Relaxed crystal structures

Ti4Co2AgIn4 (P2/m), relaxed in r2SCAN:
{"group": "P2/m", "cell": {"a": 7.247, "b": 3.061, "c": 8.734, "beta": 93.72}, "sites": [["Ti", "2m", 0.303, 0, 0.561], ["Ti", "2m", 0.3225, 0, 0.1623], ["Co", "2n", 0.4255, 0.5, 0.366], ["Ag", "1b", 0, 0.5, 0], ["In", "2n", 0.0403, 0.5, 0.3281], ["In", "2n", 0.3352, 0.5, 0.8651]]}

Ag2AuIn6 (I4/mmm), relaxed in r2SCAN:
{"group": "I4/mmm", "cell": {"a": 4.669, "c": 19.777}, "sites": [["Au", "2a", 0, 0, 0], ["Ag", "4e", 0, 0, 0.3338], ["In", "8g", 0, 0.5, 0.0831], ["In", "4d", 0, 0.5, 0.25]]}

Ag2AuIn6 (I4/mmm), relaxed in PBEsol:
{"group": "I4/mmm", "cell": {"a": 4.637, "c": 19.657}, "sites": [["Au", "2a", 0, 0, 0], ["Ag", "4e", 0, 0, 0.3336], ["In", "8g", 0, 0.5, 0.0832], ["In", "4d", 0, 0.5, 0.25]]}

Ac2AgIn (Fm-3m), relaxed in r2SCAN:
{"group": "Fm-3m", "cell": {"a": 8.099}, "sites": [["Ag", "4a", 0, 0, 0], ["In", "4b", 0.5, 0.5, 0.5], ["Ac", "8c", 0.25, 0.25, 0.25]]}

Ag2AuTl2In4 (I4/mmm), relaxed in r2SCAN:
{"group": "I4/mmm", "cell": {"a": 4.696, "c": 20.417}, "sites": [["Au", "2a", 0, 0, 0], ["Ag", "4e", 0, 0, 0.3405], ["In", "8g", 0, 0.5, 0.0806], ["Tl", "4d", 0, 0.5, 0.25]]}

Ag2AuIn4Pb2 (I4/mmm), relaxed in r2SCAN:
{"group": "I4/mmm", "cell": {"a": 4.741, "c": 20.429}, "sites": [["Au", "2a", 0, 0, 0], ["Ag", "4e", 0, 0, 0.3429], ["In", "8g", 0, 0.5, 0.0793], ["Pb", "4d", 0, 0.5, 0.25]]}

Ag2AuIn5Bi (I-4m2), relaxed in r2SCAN:
{"group": "I-4m2", "cell": {"a": 4.734, "c": 20.025}, "sites": [["Au", "2a", 0, 0, 0], ["Ag", "4e", 0, 0, 0.3394], ["In", "4f", 0, 0.5, 0.0787], ["In", "4f", 0, 0.5, 0.9178], ["Bi", "2c", 0, 0.5, 0.25], ["In", "2d", 0, 0.5, 0.75]]}

Ag2AuIn4Sn2 (I4/mmm), relaxed in r2SCAN:
{"group": "I4/mmm", "cell": {"a": 4.714, "c": 19.789}, "sites": [["Au", "2a", 0, 0, 0], ["Ag", "4e", 0, 0, 0.3346], ["In", "8g", 0, 0.5, 0.0821], ["Sn", "4d", 0, 0.5, 0.25]]}

Ag2AuIn4Sn2 (P-3m1), relaxed in r2SCAN:
{"group": "P-3m1", "cell": {"a": 4.684, "c": 11.546}, "sites": [["Au", "1a", 0, 0, 0], ["Ag", "2d", "1/3", "2/3", 0.3305], ["In", "2c", 0, 0, 0.2455], ["In", "2d", "1/3", "2/3", 0.0817], ["Sn", "2d", "1/3", "2/3", 0.5847]]}

Ac6AgIn2 (P-62m), relaxed in r2SCAN:
{"group": "P-62m", "cell": {"a": 8.937, "c": 4.924}, "sites": [["Ac", "3f", 0.593, 0, 0], ["Ac", "3g", 0.2584, 0, 0.5], ["Ag", "1a", 0, 0, 0], ["In", "2d", "1/3", "2/3", 0.5]]}

Ag2AuIn5Bi (P3m1), relaxed in r2SCAN:
{"group": "P3m1", "cell": {"a": 4.685, "c": 11.807}, "sites": [["Au", "1a", 0, 0, 0], ["In", "1a", 0, 0, 0.2401], ["In", "1a", 0, 0, 0.7596], ["In", "1b", "1/3", "2/3", 0.0785], ["Ag", "1b", "1/3", "2/3", 0.3196], ["Bi", "1b", "1/3", "2/3", 0.574], ["In", "1c", "2/3", "1/3", 0.9176], ["Ag", "1c", "2/3", "1/3", 0.6746], ["In", "1c", "2/3", "1/3", 0.4094]]}

Ag2AuIn5Bi (Ima2), relaxed in r2SCAN:
{"group": "Ima2", "cell": {"a": 17.225, "b": 6.972, "c": 6.947}, "sites": [["Au", "4a", 0, 0, 0], ["Ag", "8c", 0.1647, -0.0124, 0.0224], ["Bi", "4b", 0.25, 0.1571, 0.6735], ["In", "4b", 0.25, 0.8352, 0.3525], ["In", "8c", 0.0828, 0.8499, 0.6618], ["In", "8c", 0.0791, 0.1565, 0.3533]]}
